Relaxed structures from a DFT study of these cases:
- an O vacancy near the interface of amorphous Al2O3 on amorphous InGaZn4O7
- an O vacancy with added H near the interface of amorphous Al2O3 on amorphous InGaZn4O7

They can include metastable forms and reference structures, such as a clean host or a free molecule. Learned potentials proposed many of the starting structures, and made any amorphous part.

A periodic cell (Al52Ga11HIn11O154Zn44, charge +1), relaxed in r2SCAN:
273
Lattice="11 0 0 0 11 0 0 0 25.5228" pbc="T T T"
Al 3.633 1.338 0.058
Zn 3.589 4.392 0.061
Zn 0.558 1.309 0.216
O 5.544 3.91 0.172
O 8.561 7.739 0.16
Al 10.688 4.566 0.356
Zn 2.246 6.966 0.377
Zn 10.514 7.893 0.421
Zn 5.093 8.623 0.373
Ga 6.644 0.489 0.52
O 7.01 9.719 0.573
In 7.554 5.801 0.663
O 3.212 8.834 0.781
Zn 8.606 2.297 1.413
O 2.991 5.599 1.437
O 6.006 7.188 1.427
O 3.961 1.859 1.713
O 10.409 1.546 1.826
O 6.87 1.357 2.123
O 7.75 3.974 2.058
O 10.847 4.465 2.145
O 0.869 7.599 2.061
In 7.735 8.442 2.122
In 5.694 3.188 2.289
Zn 4.456 6.517 2.391
Zn 1.353 5.69 2.572
O 8.687 6.586 2.554
Zn 2.35 8.9 2.616
Zn 10.677 10.886 2.797
O 9.52 9.339 2.972
O 1.649 10.681 3.02
Ga 3.036 0.951 3.057
Zn 0.312 2.765 3.168
O 4.84 4.864 3.322
Zn 10.467 7.652 3.481
In 8.918 4.803 3.635
O 3.783 7.916 3.611
O 6.943 9.585 3.653
O 2.142 2.429 3.799
O 4.384 10.983 3.837
Zn 6.292 0.632 3.862
O 5.487 2.513 4.395
O 1.932 5.471 4.439
Zn 5.247 8.973 4.43
Ga 8.62 10.002 4.627
O 10.165 3.358 4.703
In 3.4 3.837 4.687
O 10.249 0.153 4.788
Zn 5.721 5.726 4.822
O 0.904 8.373 4.8
O 9.922 6.32 5.03
Zn 2.588 7.307 5.054
Zn 1.01 10.32 5.141
O 7.546 4.996 5.275
O 7.65 0.448 5.361
O 6.322 7.372 5.541
Zn 4.262 0.522 5.721
In 0.352 4.82 5.726
Zn 9.371 1.581 5.914
Ga 8.091 6.833 5.898
O 8.861 8.65 5.881
O 2.4 0.221 6.146
O 4.632 4.663 6.104
In 6.423 3.229 6.218
O 5.077 9.771 6.205
In 10.745 7.941 6.54
O 1.817 3.584 6.611
O 3.215 7.768 6.816
Zn 6.612 10.872 6.93
Zn 1.485 1.648 6.966
O 5.333 1.489 7.055
O 8.129 2.432 7.21
Zn 5.259 8.131 7.18
O 0.545 6.162 7.402
Zn 2.774 9.644 7.424
O 10.659 1.506 7.538
O 0.745 9.462 7.459
O 8.669 6.802 7.723
Zn 4.663 5.147 7.981
O 6.223 4.065 8.237
Zn 2.312 6.799 8.19
Zn 9.637 2.853 8.539
Ga 1.976 3.822 8.482
O 5.572 6.808 8.519
O 6.713 9.775 8.498
Zn 10.956 10.847 8.523
Zn 4.244 1.264 8.641
O 2.487 2.069 8.763
Zn 6.904 2.406 8.938
Zn 7.275 5.607 8.896
Zn 10.227 5.688 8.884
In 8.228 8.494 8.949
O 3.811 10.36 8.938
O 3.073 5.146 9.074
O 0.39 3.972 9.388
O 8.785 4.465 9.414
O 9.43 10.075 9.607
O 2.42 7.702 9.847
O 5.604 1.44 10.086
O 8.562 2.016 10.105
Zn 5.669 10.33 10.13
O 1.084 10.93 10.123
O 10.493 7.08 10.213
O 7.493 7.155 10.379
Zn 5.458 7.316 10.37
In 2.802 9.612 10.638
Ga 8.529 0.315 10.773
In 2.06 1.665 10.85
Ga 1.13 7.189 11.012
O 3.546 3.141 11.213
Ga 8.402 3.656 11.168
Zn 3.484 5.047 11.204
Zn 10.742 9.78 11.161
O 6.591 3.929 11.337
Zn 0.377 4.392 11.311
O 4.742 8.901 11.256
O 7.106 10.48 11.479
Zn 8.987 6.898 11.578
Ga 5.3 2.487 11.67
O 9.61 4.939 11.907
O 4.902 6.166 11.934
O 1.177 8.749 12.001
O 2.96 0.178 12.071
O 9.834 0.229 12.076
O 1.684 5.729 12.058
O 0.707 2.667 12.164
O 9.427 8.579 12.559
Zn 6.425 5.284 12.771
Zn 7.669 9.283 12.812
Ga 10.23 1.764 12.9
O 8.551 2.538 12.875
Zn 4.702 7.882 12.948
O 7.945 6.4 13.539
Zn 0.044 8.578 13.585
Al 2.933 -0.001 13.774
Zn 9.698 5.605 13.754
O 2.998 7.476 13.877
H 6.985 0.548 14.013
Zn 4.681 2.559 14.026
Zn 1.661 2.732 14.045
Al 2.033 6 13.962
O 6.347 8.454 14.088
O 2.714 4.369 14.169
O 0.267 6.723 14.28
O 0.127 1.426 14.431
O 6.59 4.204 14.428
O 4.121 9.845 14.448
O 3.067 1.501 14.551
Ga 8.148 3.246 14.558
O 1.526 9.931 14.635
O 7.194 10.777 14.569
O 9.87 3.971 14.743
Al 7.546 7.38 14.974
Al 2.879 8.716 15.078
Al 5.713 9.822 15.267
Al 0.379 0.116 15.519
O 9.039 7.865 15.825
O 7.972 1.944 15.878
O 9.748 10.428 15.855
Al 8.194 0.246 16.026
O 4.678 3.182 15.961
Al 3.06 4.366 16.015
Al 5.983 4.834 16.013
O 4.387 5.648 15.972
O 1.905 6.003 15.964
Al 0.316 6.739 16.113
O 1.448 3.297 16.195
O 6.767 6.468 16.224
Al 10.762 3.898 16.25
O 5.369 0.198 16.532
O 3.205 8.327 16.709
O 6.41 8.965 16.662
O 10.264 5.553 16.846
O 0.434 8.32 16.939
Al 9.769 8.991 16.928
O 7.522 4.235 16.972
O 0.881 0.57 17.052
Al 4.873 1.821 17.07
O 9.903 2.948 17.367
Al 3.503 6.409 17.385
Al 1.632 2.031 17.481
Al 8.015 2.603 17.619
O 7.776 0.007 17.731
Al 8.655 5.407 17.67
Al 6.41 7.475 17.779
O 3.31 1.567 17.883
O 3.122 4.614 17.857
Al 1.932 8.611 17.973
Al 6.104 10.276 17.981
O 6.186 2.419 18.172
O 5.014 6.544 18.418
O 7.77 6.621 18.596
O 2.374 7.066 18.617
O 9.521 9.426 18.633
O 2.295 10.07 18.83
O 1.131 2.912 18.921
O 5.941 8.832 19.038
O 8.796 1.898 19.145
Al 3.367 0.415 19.248
Al 10.232 3.07 19.181
O 9.158 4.563 19.206
Al 8.975 0.134 19.264
O 5.134 0.195 19.307
Al 2.52 4.132 19.435
Al 5.742 3.098 19.731
O 0.767 8.43 20.012
Al 10.027 8.5 20.046
O 3.942 3.071 20.094
O 6.45 4.693 20.07
O 1.158 5.229 20.074
Al 5.193 5.934 20.067
Al 8.155 5.639 20.216
O 10.694 0.25 20.251
Al 2.064 6.879 20.343
Al 1.216 10.162 20.401
O 9.36 6.993 20.473
O 7.766 10.767 20.549
O 3.579 5.559 20.631
Al 5.035 8.641 20.555
O 2.464 0.452 20.785
Al 6.129 0.35 20.889
O 10.582 2.997 20.98
O 3.305 8.307 20.954
O 5.919 2.076 21.154
O 5.87 7.163 21.165
Al 0.617 4.33 21.459
O 9.565 9.186 21.632
O 5.279 9.986 21.64
Al 10.768 1.393 21.699
Al 4.247 2.63 21.858
O 2.23 3.722 22.077
O 8.374 5.568 22.058
O 1.829 6.619 22.136
Al 9.05 7.306 22.198
Al 8.414 10.453 22.228
O 0.975 10.051 22.324
O 9.239 1.103 22.516
Al 3.31 5.317 22.526
Al 2.372 0.31 22.583
Al 2.975 8.061 22.743
O 3.979 1.137 22.775
O 4.736 4.082 22.811
O 6.84 0.308 22.965
O 1.083 1.586 22.966
O 10.8 4.802 22.971
O 7.638 7.972 22.973
O 4.222 6.826 23.138
Al 5.987 7.223 23.071
O 10.453 7.49 23.282
O 7.569 3.371 23.389
Al 8.969 4.575 23.354
Al 10.639 9.306 23.372
Al 5.072 10.555 23.386
Al 7.904 1.647 23.543
O 3.262 9.835 23.481
Al 0.829 6.341 23.67
Al 1.673 3.244 23.808
O 8.982 9.935 23.892
Al 6.059 4.218 23.998
O 2.295 5.085 24.097
O 5.757 8.861 24.087
O 6.55 5.887 24.193
O 1.948 7.854 24.222
Al 7.71 8.884 24.555
O 3.063 2.734 24.769
Al 2.134 9.563 25.016
O 5.055 0.399 25.084
O 0.418 3.147 25.126
O 9.078 4.715 25.135
O 0.312 9.538 25.077
O 8.01 1.46 25.268
O 0.344 6.132 25.428
O 2.188 0.314 25.51

A periodic cell (Al52Ga11HIn11O154Zn44, charge +1), relaxed in r2SCAN:
273
Lattice="11 0 0 0 11 0 0 0 25.5228" pbc="T T T"
Al 3.64 1.337 0.047
Zn 3.592 4.383 0.072
Zn 0.56 1.304 0.206
O 5.544 3.902 0.174
O 8.568 7.743 0.162
Al 10.695 4.565 0.358
Zn 2.267 6.952 0.352
Zn 10.52 7.895 0.429
Zn 5.095 8.624 0.368
Ga 6.651 0.492 0.517
O 7.017 9.722 0.571
In 7.561 5.805 0.666
O 3.212 8.827 0.773
Zn 8.601 2.312 1.41
O 2.988 5.599 1.44
O 5.996 7.192 1.425
O 3.964 1.869 1.7
O 10.404 1.552 1.812
O 6.87 1.356 2.121
O 7.742 3.977 2.064
O 10.847 4.471 2.143
O 0.848 7.612 2.078
In 7.72 8.441 2.124
In 5.693 3.191 2.296
Zn 4.452 6.519 2.395
O 8.662 6.583 2.544
Zn 1.342 5.706 2.564
Zn 2.345 8.902 2.589
Zn 10.637 10.89 2.764
Ga 3.028 0.967 3.032
O 9.503 9.338 2.971
O 1.633 10.69 2.992
Zn 0.293 2.776 3.163
O 4.832 4.867 3.329
Zn 10.455 7.659 3.509
O 3.765 7.925 3.603
In 8.884 4.821 3.652
O 6.921 9.581 3.658
O 2.131 2.438 3.778
O 4.358 10.996 3.831
Zn 6.28 0.631 3.857
O 5.501 2.502 4.389
O 1.913 5.496 4.438
Zn 5.217 8.983 4.436
Ga 8.606 10.002 4.622
O 10.134 3.362 4.692
In 3.365 3.855 4.69
O 10.24 0.155 4.772
Zn 5.704 5.741 4.835
O 0.882 8.407 4.834
O 9.888 6.336 5.029
Zn 1.043 10.362 5.02
Zn 2.57 7.332 5.055
O 7.527 5.016 5.302
O 7.641 0.443 5.364
O 6.294 7.383 5.58
Zn 4.235 0.558 5.711
In 0.317 4.839 5.705
Zn 9.359 1.577 5.906
O 8.843 8.654 5.877
Ga 8.063 6.851 5.96
O 2.364 0.211 6.137
O 4.633 4.643 6.092
In 6.419 3.235 6.213
O 5.015 9.792 6.197
O 1.762 3.562 6.564
In 10.71 8.014 6.573
O 3.229 7.777 6.805
Zn 6.582 10.861 6.908
Zn 1.467 1.64 6.98
O 5.328 1.497 7.051
O 8.132 2.441 7.208
Zn 5.271 8.154 7.208
O 0.456 6.18 7.373
Zn 2.816 9.657 7.391
O 10.642 1.447 7.534
O 0.827 9.32 7.662
O 8.565 6.845 7.81
Zn 4.661 5.163 7.968
Zn 2.197 6.853 8.124
O 6.214 4.074 8.238
Ga 1.974 3.85 8.434
O 6.585 9.719 8.449
Zn 9.667 2.822 8.543
Zn 10.947 10.791 8.503
O 5.547 6.846 8.608
Zn 4.28 1.306 8.663
O 2.516 2.104 8.744
Zn 6.931 2.422 8.93
O 3.007 5.231 8.874
Zn 7.246 5.584 8.945
Zn 10.19 5.684 8.853
O 3.77 10.419 8.951
In 7.988 8.459 9.168
O 0.397 3.926 9.378
O 8.807 4.428 9.411
O 9.414 9.989 9.558
O 2.59 7.697 9.849
O 1.012 0.008 10.148
O 5.656 1.442 10.121
O 8.569 1.984 10.107
Zn 5.597 10.294 10.14
O 10.685 7.019 10.177
Zn 4.57 7.261 10.201
O 7.574 6.923 10.54
In 2.715 9.725 10.638
Ga 8.509 0.26 10.699
In 2.059 1.733 10.818
Ga 1.294 7.152 11.017
Zn 10.699 9.739 11.122
O 3.59 3.148 11.214
Ga 8.445 3.655 11.175
O 6.641 4.003 11.32
Zn 0.37 4.42 11.275
O 4.61 8.947 11.261
O 7.21 10.151 11.262
Zn 9.244 6.972 11.523
Ga 5.365 2.543 11.673
O 9.626 4.987 11.916
O 4.758 6.234 11.923
O 1.177 8.753 11.937
Zn 6.642 5.868 11.984
O 9.757 0.163 12.076
O 2.9 0.254 12.094
Zn 3.496 4.807 12.087
O 0.719 2.695 12.158
O 1.642 5.727 12.15
O 9.433 8.548 12.64
Ga 10.273 1.701 12.829
O 8.63 2.554 12.83
Zn 4.713 7.957 12.958
Zn 7.782 9.565 13.014
O 7.83 6.281 13.636
Zn 0.103 8.647 13.584
Al 2.944 0.023 13.789
Zn 9.676 5.644 13.76
O 2.958 7.502 13.896
Zn 4.782 2.443 14.026
Al 1.952 6.063 14.033
Zn 1.666 2.726 14.053
O 2.753 4.425 14.09
H 7.179 5.11 14.099
O 6.298 8.404 14.074
O 0.214 6.788 14.301
O 0.148 1.397 14.383
Ga 8.266 3.128 14.549
O 6.768 4.241 14.499
O 4.132 9.872 14.459
O 3.108 1.532 14.563
O 1.536 9.94 14.631
O 7.257 10.657 14.586
O 9.919 3.995 14.741
Al 7.477 7.411 15.017
Al 2.91 8.741 15.1
Al 5.788 9.848 15.219
Al 0.381 0.118 15.519
O 8.993 7.873 15.849
O 8.014 1.921 15.897
O 4.774 3.19 15.939
O 1.832 5.94 15.926
O 9.781 10.431 15.867
Al 8.168 0.197 15.954
Al 3.078 4.385 15.997
O 4.395 5.65 15.981
O 1.487 3.3 16.145
Al 5.992 4.794 16.09
Al 0.271 6.759 16.125
Al 10.796 3.935 16.259
O 6.791 6.421 16.274
O 5.393 0.198 16.523
O 3.168 8.28 16.723
O 6.324 8.902 16.663
O 10.244 5.565 16.865
Al 9.748 9.002 16.933
O 0.926 0.588 17.027
O 0.414 8.317 16.961
Al 4.916 1.81 17.066
O 7.511 4.206 17.054
O 9.941 2.96 17.358
Al 3.54 6.416 17.416
Al 1.671 2.044 17.456
Al 8.042 2.572 17.62
Al 8.644 5.397 17.695
O 7.787 10.958 17.702
O 3.133 4.609 17.84
Al 6.422 7.463 17.808
O 3.343 1.58 17.869
Al 1.904 8.586 18.008
Al 6.107 10.243 17.953
O 6.206 2.386 18.191
O 5.031 6.524 18.449
O 7.778 6.612 18.64
O 2.381 7.037 18.627
O 9.524 9.408 18.647
O 2.3 10.069 18.814
O 1.158 2.916 18.895
O 8.829 1.872 19.123
O 5.974 8.821 19.06
Al 8.97 0.108 19.241
Al 3.375 0.409 19.227
Al 10.256 3.06 19.17
O 9.182 4.551 19.224
O 5.136 0.168 19.292
Al 2.536 4.124 19.426
Al 5.76 3.086 19.737
O 0.787 8.431 19.982
O 3.956 3.074 20.092
O 6.468 4.675 20.095
O 1.18 5.214 20.076
Al 5.217 5.918 20.1
Al 10.043 8.485 20.05
O 10.706 0.239 20.247
Al 8.183 5.624 20.235
Al 2.09 6.857 20.353
Al 1.226 10.165 20.389
O 9.403 6.97 20.492
O 7.774 10.767 20.546
O 3.594 5.554 20.644
Al 5.05 8.633 20.562
O 2.48 0.45 20.774
Al 6.129 0.334 20.86
O 10.611 2.981 20.966
O 3.318 8.296 20.954
O 5.919 2.055 21.155
O 5.881 7.158 21.186
Al 0.63 4.32 21.459
O 9.573 9.179 21.631
O 5.287 9.984 21.641
Al 10.776 1.381 21.692
Al 4.252 2.626 21.858
O 2.242 3.715 22.084
O 8.377 5.568 22.074
O 1.835 6.614 22.138
Al 9.059 7.304 22.206
Al 8.421 10.452 22.224
O 0.988 10.04 22.314
O 9.246 1.104 22.51
Al 3.32 5.311 22.538
Al 2.382 0.303 22.573
Al 2.983 8.059 22.742
O 3.983 1.135 22.779
O 4.746 4.077 22.812
O 6.853 0.297 22.979
O 1.089 1.575 22.964
O 10.807 4.793 22.969
O 7.647 7.97 22.981
O 4.226 6.824 23.149
Al 5.995 7.222 23.084
O 10.46 7.488 23.289
O 7.575 3.367 23.391
Al 8.976 4.569 23.361
Al 10.649 9.305 23.37
Al 5.086 10.556 23.383
Al 7.912 1.641 23.542
O 3.271 9.833 23.479
Al 0.833 6.338 23.67
Al 1.676 3.238 23.807
O 8.995 9.936 23.889
Al 6.065 4.213 24.004
O 2.3 5.085 24.102
O 5.764 8.86 24.087
O 6.554 5.883 24.203
O 1.949 7.856 24.217
Al 7.722 8.889 24.556
O 3.067 2.734 24.764
Al 2.139 9.564 25.01
O 5.061 0.396 25.084
O 0.422 3.145 25.124
O 9.085 4.713 25.139
O 0.319 9.543 25.077
O 8.02 1.462 25.269
O 0.353 6.133 25.431
O 2.196 0.312 25.514

A periodic cell (Al52Ga11HIn11O154Zn44, charge +1), relaxed in r2SCAN:
273
Lattice="11 0 0 0 11 0 0 0 25.5228" pbc="T T T"
O 2.183 0.31 0.009
Al 3.625 1.339 0.065
Zn 3.58 4.389 0.056
Zn 0.552 1.308 0.221
O 5.535 3.907 0.184
O 8.555 7.742 0.173
Al 10.686 4.564 0.361
Zn 2.252 6.959 0.377
Zn 10.513 7.893 0.411
Zn 5.087 8.626 0.378
Ga 6.641 0.498 0.521
O 7.007 9.728 0.586
In 7.55 5.806 0.666
O 3.208 8.829 0.788
Zn 8.604 2.319 1.421
O 2.996 5.593 1.449
O 6.005 7.19 1.438
O 3.95 1.876 1.719
O 10.404 1.558 1.838
O 6.856 1.377 2.129
O 7.731 3.982 2.087
O 0.866 7.598 2.062
In 7.731 8.45 2.13
O 10.841 4.472 2.153
In 5.668 3.189 2.301
Zn 4.46 6.508 2.397
Zn 1.352 5.694 2.576
O 8.687 6.6 2.576
Zn 2.34 8.902 2.618
Zn 10.692 10.897 2.806
O 9.518 9.359 2.975
O 1.652 10.685 3.031
Ga 3.03 0.956 3.063
Zn 0.314 2.778 3.173
O 4.853 4.865 3.365
Zn 10.465 7.665 3.477
O 3.783 7.913 3.608
In 8.91 4.818 3.652
O 6.942 9.582 3.676
Zn 6.31 0.597 3.833
O 2.142 2.444 3.805
O 4.399 10.974 3.798
O 1.938 5.477 4.448
Zn 5.202 9.016 4.427
O 5.394 2.473 4.469
Ga 8.639 10.02 4.626
O 10.166 3.377 4.718
In 3.399 3.848 4.718
O 10.258 0.176 4.793
O 0.914 8.383 4.783
Zn 5.716 5.772 4.853
O 9.918 6.333 5.044
Zn 2.592 7.316 5.053
Zn 1.027 10.343 5.188
O 7.534 5.015 5.304
O 7.649 0.46 5.361
O 6.336 7.412 5.563
Zn 4.336 0.671 5.664
In 0.351 4.85 5.739
Zn 9.378 1.616 5.891
Ga 8.109 6.876 5.906
O 8.891 8.673 5.877
O 2.472 0.32 6.093
In 6.415 3.268 6.242
O 4.673 4.65 6.15
O 4.99 9.826 6.203
In 10.774 7.982 6.54
O 1.834 3.626 6.616
O 3.254 7.759 6.804
Zn 1.485 1.68 6.933
Zn 6.607 10.833 6.9
O 5.412 1.507 7.149
O 8.131 2.494 7.181
Zn 5.329 8.185 7.208
O 0.814 9.564 7.33
Zn 2.906 9.689 7.309
O 0.545 6.203 7.416
O 10.664 1.543 7.521
O 8.67 6.838 7.735
Zn 4.665 5.159 8.015
Zn 2.34 6.821 8.182
O 6.198 4.06 8.446
O 6.67 9.643 8.405
Zn 9.64 2.887 8.509
Ga 1.983 3.837 8.492
O 5.579 6.804 8.516
Zn 0.001 10.863 8.486
Zn 4.208 1.248 8.655
O 2.465 2.072 8.754
Zn 7.329 5.663 8.805
Zn 6.874 2.279 8.857
Zn 10.246 5.743 8.924
O 3.817 10.348 8.933
O 3.07 5.16 9.099
In 8.245 8.504 9.057
O 0.396 4.003 9.391
O 8.808 4.485 9.395
O 9.468 10.112 9.536
O 2.339 7.728 9.826
O 5.584 1.374 10.111
O 8.525 2.027 10.053
Zn 5.651 10.252 10.08
O 1.067 10.921 10.123
O 10.428 7.157 10.247
H 6.264 4.239 10.442
O 7.487 7.086 10.386
Zn 5.471 7.307 10.373
In 2.782 9.612 10.629
Ga 8.526 0.321 10.71
In 2 1.659 10.838
Ga 1.086 7.219 11.027
Ga 8.494 3.669 11.126
O 3.522 3.11 11.182
Zn 3.445 5.024 11.24
O 4.701 8.866 11.234
Zn 10.706 9.786 11.184
O 6.607 3.94 11.31
Zn 0.393 4.416 11.319
O 7.202 10.261 11.278
Ga 5.139 2.256 11.731
Zn 8.921 6.99 11.684
O 9.627 4.981 11.888
O 4.91 6.12 11.913
O 2.992 0.206 12.047
O 9.799 0.278 12.037
O 1.165 8.776 12.014
O 1.681 5.752 12.051
O 0.687 2.683 12.153
O 9.412 8.661 12.622
O 8.541 2.604 12.803
Ga 10.208 1.788 12.903
Zn 6.4 5.357 12.854
Zn 4.728 7.886 12.951
Zn 7.738 9.606 13.012
O 7.968 6.373 13.556
Zn 0.045 8.603 13.62
Zn 9.716 5.567 13.763
Al 2.954 10.999 13.76
O 3.006 7.475 13.867
Zn 1.667 2.731 14.047
Al 2.031 6.013 13.977
Zn 4.725 2.55 14.086
O 6.307 8.381 14.068
O 2.714 4.377 14.155
O 0.26 6.723 14.273
O 0.143 1.411 14.398
O 6.548 4.155 14.397
O 4.141 9.853 14.43
O 3.083 1.508 14.527
Ga 8.119 3.193 14.541
O 1.546 9.934 14.627
O 7.232 10.657 14.594
O 9.856 3.916 14.721
Al 7.534 7.396 14.975
Al 2.915 8.723 15.067
Al 5.776 9.831 15.222
Al 0.393 0.117 15.515
O 9.028 7.873 15.83
Al 8.166 0.2 15.943
O 7.984 1.92 15.866
O 9.781 10.434 15.857
O 4.687 3.174 15.982
Al 3.049 4.373 16.015
Al 5.981 4.809 16.018
O 4.391 5.641 15.971
O 1.893 5.995 15.955
Al 0.299 6.732 16.11
O 1.446 3.297 16.183
Al 10.747 3.877 16.235
O 6.809 6.421 16.224
O 5.362 0.186 16.532
O 3.195 8.307 16.699
O 6.326 8.903 16.664
O 10.237 5.533 16.807
O 0.424 8.307 16.942
Al 9.765 9.004 16.924
O 0.917 0.576 17.036
O 7.515 4.192 16.954
Al 4.884 1.796 17.086
O 9.912 2.921 17.36
Al 3.506 6.412 17.389
Al 1.639 2.042 17.483
Al 8.021 2.558 17.599
Al 8.622 5.397 17.641
O 7.778 10.97 17.695
Al 6.403 7.458 17.78
O 3.313 1.572 17.895
O 3.111 4.617 17.854
Al 6.097 10.24 17.95
Al 1.929 8.602 17.955
O 6.193 2.399 18.182
O 5.012 6.528 18.423
O 7.761 6.603 18.599
O 2.375 7.067 18.622
O 9.528 9.416 18.639
O 2.276 10.056 18.826
O 1.131 2.918 18.922
O 8.795 1.879 19.136
O 5.961 8.819 19.057
Al 8.957 0.115 19.239
Al 3.357 0.395 19.236
Al 10.225 3.061 19.171
O 9.155 4.556 19.183
O 5.122 0.169 19.292
Al 2.52 4.138 19.439
Al 5.748 3.091 19.732
O 0.764 8.415 20.039
O 3.947 3.079 20.099
O 6.452 4.685 20.078
O 1.155 5.233 20.079
Al 5.195 5.926 20.076
Al 10.024 8.493 20.052
Al 8.162 5.627 20.206
O 10.694 0.24 20.255
Al 2.056 6.886 20.348
Al 1.211 10.152 20.404
O 9.355 6.986 20.476
O 7.764 10.765 20.55
O 3.577 5.559 20.637
Al 5.041 8.636 20.562
O 2.468 0.438 20.782
Al 6.118 0.335 20.851
O 10.573 2.995 20.974
O 3.309 8.307 20.963
O 5.916 2.056 21.151
O 5.867 7.154 21.179
Al 0.608 4.327 21.456
O 9.557 9.18 21.64
O 5.287 9.986 21.646
Al 10.761 1.389 21.692
Al 4.253 2.623 21.856
O 2.221 3.724 22.079
O 8.374 5.557 22.059
O 1.83 6.619 22.143
Al 9.043 7.298 22.201
Al 8.409 10.456 22.229
O 0.976 10.043 22.331
O 9.238 1.103 22.522
Al 3.305 5.314 22.527
Al 2.37 0.305 22.579
Al 2.975 8.059 22.748
O 3.975 1.135 22.78
O 4.732 4.074 22.818
O 6.845 0.301 22.997
O 1.079 1.582 22.962
O 10.797 4.794 22.978
O 7.636 7.958 22.989
Al 5.983 7.217 23.08
O 4.218 6.821 23.151
O 10.447 7.484 23.289
O 7.564 3.366 23.401
Al 8.965 4.57 23.359
Al 10.635 9.303 23.369
Al 5.076 10.562 23.387
O 3.263 9.835 23.49
Al 7.906 1.642 23.554
Al 0.828 6.338 23.672
Al 1.663 3.239 23.804
O 8.98 9.933 23.897
Al 6.053 4.211 24.006
O 2.292 5.082 24.103
O 5.758 8.86 24.097
O 6.545 5.88 24.205
O 1.946 7.852 24.229
Al 7.704 8.887 24.559
O 3.051 2.729 24.771
Al 2.131 9.562 25.019
O 5.05 0.404 25.095
O 0.411 3.144 25.13
O 9.072 4.711 25.146
O 0.309 9.538 25.079
O 8.015 1.468 25.285
O 0.344 6.129 25.433
